Relaxed structures: Im-3m Ta(100) on I4/mmm Ba2ZrS4(001)

9 cells of Ta(100) on 4 of Ba2ZrS4(001), with [010] along [010]; the film is strained by +0.4% and +0.4% in the plane and −0.4% along its normal. The learned potential PET-MAD placed the film on the substrate, for up to three pairs of terminations. DFT then relaxed up to 6 Å on each side of the interface, with the rest of the substrate held and the rest of the film rigid, and the same atoms of each slab alone.

The interface (Ba24S48Ta63Zr12), relaxed in r2SCAN+rVV10:
147
Lattice="9.917 0 0 0 9.917 0 0 0 46.08" pbc="T T F"
S 4.952 4.953 6.587
S 9.911 4.953 6.587
S 4.952 9.911 6.587
S 9.911 9.911 6.587
Ba 2.486 2.478 7.021
Ba 7.445 2.478 7.021
Ba 2.486 7.436 7.021
Ba 7.445 7.436 7.021
Zr 0.003 4.956 9.124
Zr 4.962 4.956 9.124
Zr 0.003 9.915 9.124
Zr 4.962 9.915 9.124
S 0.006 2.477 9.16
S 4.965 2.477 9.16
S 2.48 4.956 9.159
S 7.439 4.956 9.159
S 0.006 7.435 9.16
S 4.965 7.435 9.16
S 2.48 9.915 9.159
S 7.439 9.915 9.159
Ba 2.479 2.479 11.396
Ba 7.438 2.479 11.396
Ba 2.479 7.438 11.396
Ba 7.438 7.438 11.396
S 0 0 11.739
S 4.958 0 11.739
S 0 4.958 11.739
S 4.958 4.958 11.739
S 2.479 2.479 14.462
S 7.438 2.479 14.462
S 2.479 7.438 14.462
S 7.438 7.438 14.462
Ba 0 0 14.805
Ba 4.958 0 14.805
Ba 0 4.958 14.805
Ba 4.958 4.958 14.805
S 2.479 0 17.041
S 7.438 0 17.041
S 0 2.479 17.041
Zr 2.479 2.479 17.041
S 4.958 2.479 17.041
Zr 7.438 2.479 17.041
S 2.479 4.958 17.041
S 7.438 4.958 17.041
S 0 7.438 17.041
Zr 2.479 7.438 17.041
S 4.958 7.438 17.041
Zr 7.438 7.438 17.041
Ba 0 0 19.278
Ba 4.958 0 19.278
Ba 0 4.958 19.278
Ba 4.958 4.958 19.278
S 2.479 2.479 19.621
S 7.438 2.479 19.621
S 2.479 7.438 19.621
S 7.438 7.438 19.621
S 0 0 22.344
S 4.958 0 22.344
S 0 4.958 22.344
S 4.958 4.958 22.344
Ba 2.479 2.479 22.687
Ba 7.438 2.479 22.687
Ba 2.479 7.438 22.687
Ba 7.438 7.438 22.687
Zr 4.959 0 24.717
Zr 0 4.958 24.81
Zr 0 -0.001 24.864
S 0 2.465 24.902
S 2.493 4.958 24.901
Zr 4.959 4.958 24.864
S 7.424 4.958 24.9
S 0 7.451 24.9
S 2.51 0 25.113
S 7.407 0 25.113
S 4.958 2.448 25.113
S 4.959 7.468 25.113
Ba 2.361 2.597 26.934
Ba 7.555 2.597 26.934
Ba 2.361 7.32 26.933
Ba 7.556 7.319 26.934
S 0 4.959 27.439
S 4.961 4.955 27.753
S 0.001 9.91 27.753
S 4.963 9.907 28.985
Ta 0.002 1.471 29.895
Ta 0.003 4.951 29.875
Ta 3.482 4.954 29.895
Ta 6.441 4.952 29.895
Ta 0.004 8.43 29.895
Ta 3.346 1.607 30.129
Ta 6.58 1.607 30.13
Ta 3.345 8.29 30.13
Ta 6.579 8.291 30.131
Ta 1.642 3.312 31.427
Ta 8.283 3.312 31.428
Ta 1.641 6.588 31.429
Ta 8.283 6.588 31.429
Ta 4.962 3.324 31.553
Ta 4.962 6.576 31.555
Ta 1.629 9.909 31.554
Ta 8.295 9.908 31.555
Ta 4.962 9.909 31.667
Ta 0.004 4.95 33.076
Ta 0.004 1.676 33.162
Ta 3.288 1.666 33.165
Ta 6.636 1.665 33.165
Ta 3.278 4.949 33.162
Ta 6.646 4.949 33.163
Ta 0.004 8.224 33.163
Ta 3.288 8.235 33.166
Ta 6.636 8.235 33.166
Ta 1.656 3.297 34.826
Ta 4.962 3.297 34.826
Ta 8.267 3.297 34.826
Ta 1.656 6.602 34.826
Ta 4.962 6.602 34.826
Ta 8.267 6.602 34.826
Ta 1.656 9.908 34.826
Ta 4.962 9.908 34.826
Ta 8.267 9.908 34.826
Ta 0.001 1.642 36.496
Ta 3.307 1.642 36.496
Ta 6.612 1.642 36.496
Ta 0.001 4.947 36.496
Ta 3.307 4.947 36.496
Ta 6.612 4.947 36.496
Ta 0.001 8.253 36.496
Ta 3.307 8.253 36.496
Ta 6.612 8.253 36.496
Ta 1.652 3.294 38.159
Ta 4.957 3.294 38.159
Ta 8.263 3.294 38.159
Ta 1.652 6.599 38.159
Ta 4.957 6.599 38.159
Ta 8.263 6.599 38.159
Ta 1.652 9.905 38.159
Ta 4.957 9.905 38.159
Ta 8.263 9.905 38.159
Ta 3.303 1.643 39.589
Ta 6.609 1.643 39.589
Ta 9.914 1.643 39.589
Ta 3.303 4.948 39.589
Ta 6.609 4.948 39.589
Ta 9.914 4.948 39.589
Ta 3.303 8.254 39.589
Ta 6.609 8.254 39.589
Ta 9.914 8.254 39.589

The strained slab of Im-3m Ta(100) alone (Ta63), relaxed in r2SCAN+rVV10:
63
Lattice="9.917 0 0 0 9.917 0 0 0 23.04" pbc="T T F"
Ta 0.008 1.644 6.725
Ta 3.314 1.644 6.725
Ta 6.62 1.644 6.725
Ta 0.008 4.95 6.725
Ta 3.314 4.95 6.725
Ta 6.62 4.95 6.725
Ta 0.008 8.256 6.725
Ta 3.314 8.256 6.725
Ta 6.62 8.256 6.725
Ta 1.661 3.297 8.183
Ta 4.967 3.297 8.183
Ta 8.272 3.297 8.183
Ta 1.661 6.603 8.183
Ta 4.967 6.603 8.183
Ta 8.272 6.603 8.183
Ta 1.661 9.909 8.183
Ta 4.967 9.909 8.183
Ta 8.272 9.909 8.183
Ta 0.008 1.644 9.828
Ta 3.314 1.644 9.828
Ta 6.62 1.644 9.828
Ta 0.008 4.95 9.828
Ta 3.314 4.95 9.828
Ta 6.62 4.95 9.828
Ta 0.008 8.256 9.828
Ta 3.314 8.256 9.828
Ta 6.62 8.256 9.828
Ta 1.661 3.297 11.516
Ta 4.966 3.297 11.516
Ta 8.272 3.297 11.516
Ta 1.661 6.603 11.516
Ta 4.966 6.603 11.516
Ta 8.272 6.603 11.516
Ta 1.661 9.908 11.516
Ta 4.966 9.908 11.516
Ta 8.272 9.908 11.516
Ta 0.006 1.642 13.186
Ta 3.312 1.642 13.186
Ta 6.617 1.642 13.186
Ta 0.006 4.947 13.186
Ta 3.312 4.947 13.186
Ta 6.617 4.947 13.186
Ta 0.006 8.253 13.186
Ta 3.312 8.253 13.186
Ta 6.617 8.253 13.186
Ta 1.657 3.294 14.849
Ta 4.962 3.294 14.849
Ta 8.268 3.294 14.849
Ta 1.657 6.6 14.849
Ta 4.962 6.6 14.849
Ta 8.268 6.6 14.849
Ta 1.657 9.905 14.849
Ta 4.962 9.905 14.849
Ta 8.268 9.905 14.849
Ta 0.002 1.643 16.279
Ta 3.308 1.643 16.279
Ta 6.613 1.643 16.279
Ta 0.002 4.949 16.279
Ta 3.308 4.949 16.279
Ta 6.613 4.949 16.279
Ta 0.002 8.254 16.279
Ta 3.308 8.254 16.279
Ta 6.613 8.254 16.279
